Relaxed surfaces of ScAlTeO6 (P-31c)

Miller indices refer to the conventional cell with roughly a = 5.0 Å, c = 9.2 Å. A slab's termination, or an adsorbate's site, needn't be the most stable one. Unless it was free, the lattice is the bulk crystal's, which may come from another functional.

A (10-12) slab (8 Al, 48 O, 8 Sc and 8 Te atoms), relaxed in r2SCAN:
72
Lattice="4.9568 0 0 0 12.5472 0 0 0 26.6411" pbc="T T F"
O 1.536 6.075 7.456
O 3.92 12.301 7.485
O 3.326 2.386 7.79
O 0.79 8.69 7.755
Al 2.61 0.838 8.209
O 4.085 5.346 8.228
Te 0.128 7.014 8.217
O 1.609 11.519 8.266
Sc 4.762 3.234 8.6
O 0.91 1.35 8.687
O 3.362 7.684 8.683
Sc 2.38 9.643 8.731
Al 2.517 5.916 9.034
Te 4.953 12.2 9.029
O 1.786 4.236 9.43
O 4.222 10.452 9.482
O 3.393 0.51 9.864
O 0.946 6.799 9.888
O 4.099 3.192 10.581
O 1.589 9.462 10.586
O 3.257 5.768 10.819
O 0.752 12.011 10.82
Te 2.479 4.031 11.183
Al 4.947 10.311 11.22
O 1.595 2.341 11.473
O 4.081 8.608 11.493
Sc 2.465 0.386 11.722
Sc 4.943 6.645 11.813
O 0.883 4.721 12.004
O 3.365 10.993 12.006
Al 0.009 3.041 12.25
Te 2.485 9.314 12.301
O 4.235 1.311 12.583
O 1.756 7.569 12.636
O 3.371 3.878 12.89
O 0.869 10.15 12.906
O 1.609 0.258 13.735
O 4.064 6.53 13.751
O 0.723 2.839 14.005
O 3.2 9.097 14.058
Te 4.95 1.094 14.34
Al 2.47 7.366 14.392
O 1.595 5.686 14.637
O 4.071 11.962 14.635
Sc 2.492 3.762 14.828
Sc 0.014 10.022 14.919
O 3.355 1.8 15.148
O 0.883 8.067 15.168
Al 2.488 0.096 15.421
Te 4.956 6.377 15.458
O 4.178 4.639 15.822
O 1.726 10.944 15.821
O 0.889 0.946 16.055
O 3.336 7.216 16.06
O 1.533 3.609 16.753
O 4.042 9.898 16.777
O 0.692 6.172 17.211
O 3.213 12.503 17.159
Al 4.918 4.492 17.607
Te 2.482 10.755 17.612
Sc 0.098 0.764 17.91
O 4.073 2.724 17.959
Sc 2.673 7.173 18.041
O 1.568 9.057 17.954
Te 2.35 3.394 18.424
O 3.35 5.062 18.414
Al 4.825 9.57 18.432
O 0.869 11.436 18.375
O 1.688 1.718 18.886
O 4.109 8.022 18.851
O 0.942 4.333 19.186
O 3.515 10.654 19.156

A (0001) slab (8 Al, 48 O, 8 Sc and 8 Te atoms), relaxed in r2SCAN:
72
Lattice="4.9568 0 0 0 8.5855 0 0 0 33.1999" pbc="T T F"
O 1.971 0.019 8.597
O 4.062 1.658 8.608
O 1.49 5.98 8.633
O 3.94 6.907 8.584
O 1.528 2.723 8.679
O 4.257 4.208 8.684
Sc 0.03 8.526 8.875
Te 4.931 5.61 9.619
Te 2.498 1.544 9.675
Al 0.025 2.909 9.673
Al 2.458 7.083 9.675
O 3.368 0.013 10.598
O 0.771 7.238 10.618
O 0.811 1.352 10.657
O 3.386 2.774 10.824
O 0.76 4.286 10.814
O 3.34 5.819 10.769
Sc 2.493 4.324 11.98
Sc 4.947 8.561 12.096
O 1.605 2.751 13.249
O 1.78 0.008 13.251
O 4.07 1.508 13.276
O 4.233 4.308 13.279
O 1.579 5.835 13.255
O 4.082 7.052 13.281
Al 2.48 1.437 14.307
Te 0.007 2.866 14.3
Al 4.956 5.718 14.314
Te 2.472 7.151 14.325
O 0.888 1.512 15.348
O 0.738 4.303 15.349
O 3.197 0.011 15.357
O 3.352 2.768 15.35
O 3.359 5.801 15.36
O 0.858 7.068 15.356
Sc 4.953 0.016 16.604
Sc 2.482 4.277 16.596
O 4.083 1.525 17.85
O 4.238 4.282 17.843
O 1.62 5.81 17.844
O 4.076 7.077 17.84
O 1.59 2.78 17.852
O 1.741 8.575 17.851
Te 2.472 1.427 18.9
Al 4.956 2.856 18.893
Te 0.006 5.728 18.875
Al 2.48 7.161 18.886
O 3.365 2.785 19.924
O 0.698 4.285 19.949
O 3.353 5.827 19.919
O 0.899 7.044 19.945
O 3.202 8.57 19.921
O 0.874 1.541 19.951
Sc 2.489 4.317 21.104
Sc 4.942 8.554 21.22
O 1.719 0.007 22.386
O 4.049 1.518 22.376
O 4.096 7.059 22.431
O 1.668 2.941 22.543
O 4.068 4.28 22.602
O 1.707 5.64 22.581
Al 2.454 1.384 23.527
Te 4.938 2.749 23.525
Al 0.02 5.796 23.525
Te 2.504 7.268 23.581
Sc 2.449 4.352 24.324
O 3.178 0.085 24.516
O 0.95 1.57 24.521
O 3.373 2.634 24.591
O 0.508 4.274 24.603
O 3.495 5.971 24.616
O 0.988 6.898 24.567

A (2-1-14) slab (14 Al, 84 O, 14 Sc and 14 Te atoms), relaxed in r2SCAN:
126
Lattice="8.5855 0 0 0 13.4908 0 0 0 27.5004" pbc="T T F"
O 4.262 1.249 7.527
O 4.323 7.994 7.527
O 5.84 3.379 8.335
O 2.745 10.124 8.335
O 2.919 3.404 8.38
O 5.667 10.149 8.38
Sc 4.186 4.725 8.725
Sc 4.4 11.47 8.725
Te 5.607 1.592 8.764
Al 2.904 1.685 8.775
Te 2.979 8.337 8.764
Al 5.682 8.43 8.775
O 2.701 6.431 8.928
O 5.848 6.486 8.915
O 2.737 13.231 8.915
O 5.884 13.177 8.928
O 0.026 6.091 9.128
O 8.559 12.836 9.128
O 1.417 1.637 9.889
O 7.155 1.593 9.9
O 1.43 8.339 9.9
O 7.169 8.382 9.889
O 4.276 1.704 10.1
O 4.309 8.45 10.1
Al 1.388 6.419 10.285
Te 7.186 6.432 10.259
Te 1.4 13.178 10.259
Al 7.197 13.165 10.285
Sc 8.577 3.072 10.518
Sc 0.009 9.818 10.518
O 1.509 4.542 10.691
O 7.048 4.53 10.7
O 1.537 11.276 10.7
O 7.076 11.287 10.691
O 4.301 4.466 10.802
O 4.284 11.212 10.802
O 8.582 6.655 11.617
O 0.003 13.401 11.617
O 2.748 6.529 11.672
O 5.835 6.53 11.676
O 2.751 13.275 11.676
O 5.838 13.275 11.672
Te 2.854 4.646 12.043
Al 5.735 4.663 12.023
Al 2.85 11.408 12.023
Te 5.731 11.391 12.043
Sc 4.263 1.204 12.118
Sc 4.323 7.949 12.118
O 2.762 2.751 12.394
O 5.799 2.76 12.368
O 2.786 9.505 12.368
O 5.824 9.497 12.394
O 0.003 2.65 12.507
O 8.583 9.395 12.507
O 4.307 4.858 13.285
O 4.278 11.603 13.285
O 1.52 4.707 13.429
O 7.052 4.718 13.414
O 1.533 11.464 13.414
O 7.066 11.453 13.429
Al 1.447 2.833 13.75
Te 7.11 2.833 13.75
Sc 0 6.206 13.75
Te 1.476 9.579 13.75
Al 7.138 9.579 13.75
Sc 0 12.951 13.75
O 7.052 0.948 14.086
O 1.52 0.959 14.072
O 1.533 7.693 14.086
O 7.066 7.704 14.072
O 4.307 0.809 14.215
O 4.278 7.554 14.215
O 0.003 3.017 14.993
O 8.583 9.762 14.993
O 2.762 2.915 15.107
O 5.799 2.907 15.132
O 2.786 9.652 15.132
O 5.824 9.66 15.107
Sc 4.263 4.463 15.383
Sc 4.323 11.208 15.383
Te 2.854 1.02 15.457
Al 5.735 1.004 15.477
Al 2.85 7.749 15.477
Te 5.731 7.766 15.457
O 2.751 5.882 15.824
O 5.838 5.882 15.828
O 2.748 12.628 15.828
O 5.835 12.628 15.824
O 0.003 5.756 15.883
O 8.582 12.502 15.883
O 4.301 1.2 16.698
O 4.284 7.946 16.698
O 1.509 1.124 16.81
O 7.048 1.136 16.801
O 1.537 7.881 16.801
O 7.076 7.87 16.81
Sc 8.577 2.594 16.982
Sc 0.009 9.34 16.982
Te 1.4 5.979 17.241
Al 7.197 5.992 17.215
Al 1.388 12.738 17.215
Te 7.186 12.725 17.241
O 4.276 3.962 17.4
O 4.309 10.708 17.4
O 1.417 4.029 17.611
O 7.155 4.073 17.6
O 1.43 10.818 17.6
O 7.169 10.775 17.611
O 8.559 6.321 18.373
O 0.026 13.067 18.373
O 2.737 5.926 18.586
O 5.884 5.98 18.572
O 2.701 12.726 18.572
O 5.848 12.671 18.586
Al 2.904 3.981 18.725
Te 5.607 4.074 18.737
Al 5.682 10.727 18.725
Te 2.979 10.82 18.737
Sc 4.186 0.941 18.775
Sc 4.4 7.687 18.775
O 2.919 2.262 19.121
O 5.667 9.008 19.121
O 5.84 2.287 19.166
O 2.745 9.033 19.166
O 4.262 4.417 19.974
O 4.323 11.163 19.974

A (10-13) slab (10 Al, 60 O, 10 Sc and 10 Te atoms), relaxed in r2SCAN with the first 37 atoms held:
90
Lattice="4.9568 0 0 2.4784 15.7978 0 0 0 28.508" pbc="T T F"
Sc 2.478 1.8 11.768
O 1.611 3.764 11.9
Al 2.478 5.458 11.975
O 3.203 7.219 12.002
O 6.568 10.928 12.423
O 3.365 14.61 12.362
O 4.232 2.513 12.79
Te 4.957 4.292 12.804
O 5.843 5.995 12.872
Sc 4.957 7.949 13.011
O 4.07 9.904 13.15
Te 4.957 11.607 13.218
O 5.682 13.386 13.232
O 3.345 4.971 13.599
O 1.592 1.288 13.659
O 1.753 8.68 14.02
Al 2.478 10.441 14.047
O 3.345 12.135 14.121
Sc 2.478 14.099 14.254
O 4.09 0.265 14.387
Al 4.957 1.959 14.461
O 0.725 3.719 14.488
O 5.843 11.111 14.849
O 4.09 7.428 14.909
Te 2.478 0.792 15.29
O 4.232 14.811 15.276
O 3.365 2.495 15.358
Sc 2.478 4.45 15.497
O 1.592 6.405 15.636
Te 2.478 8.108 15.704
O 3.203 9.887 15.719
O 0.867 1.472 16.085
O 6.549 13.587 16.146
O 4.232 5.18 16.506
Al 4.957 6.941 16.533
O 5.824 8.635 16.608
Sc 4.957 10.599 16.74
O 4.081 2.254 7.456
O 1.587 1.479 7.889
O 3.283 4.688 8.253
Te 2.609 2.944 8.373
O 1.479 8.279 8.76
Al 5.04 1.634 8.935
O 6.892 15.712 8.957
O 0.919 3.555 9.082
Sc 4.871 5.336 9.389
O 4.109 7.346 9.374
O 5.807 10.655 9.526
Al 5.044 9.061 9.682
O 3.449 2.346 9.951
O 4.049 14.254 9.96
O 1.766 6.023 10.296
Te 2.487 7.813 10.288
O 3.384 9.545 10.295
Sc 2.315 11.455 10.571
O 6.542 13.394 10.628
Te 2.528 15.109 10.635
O 0.846 1.118 10.666
O 4.061 4.801 11.174
O 5.866 8.463 11.228
O 4.256 12.133 11.523
Al 4.967 13.942 11.516
O 5.86 15.642 11.563
O 3.175 0.253 16.994
O 4.072 12.612 16.975
Al 4.933 14.315 16.973
O 1.573 3.942 17.293
O 3.394 7.651 17.333
Te 2.436 13.152 17.836
O 3.329 14.849 17.894
Sc 0.19 1.064 17.952
O 6.519 11.378 17.989
O 4.061 2.884 18.23
Te 4.966 4.627 18.239
O 5.671 6.408 18.214
O 4.063 10.418 18.501
O 5.774 13.824 18.597
Al 2.394 3.365 18.848
O 1.658 1.757 19.004
O 3.34 5.069 19.155
Sc 2.678 7.112 19.152
Sc 4.96 12 19.5
O 1.656 8.838 19.619
Al 2.585 10.485 19.567
O 3.052 12.647 19.566
O 1.01 4.165 19.767
O 4.144 7.792 20.294
O 6.172 10.979 20.675
O 3.766 10.405 20.966
Te 5.224 9.174 21.058
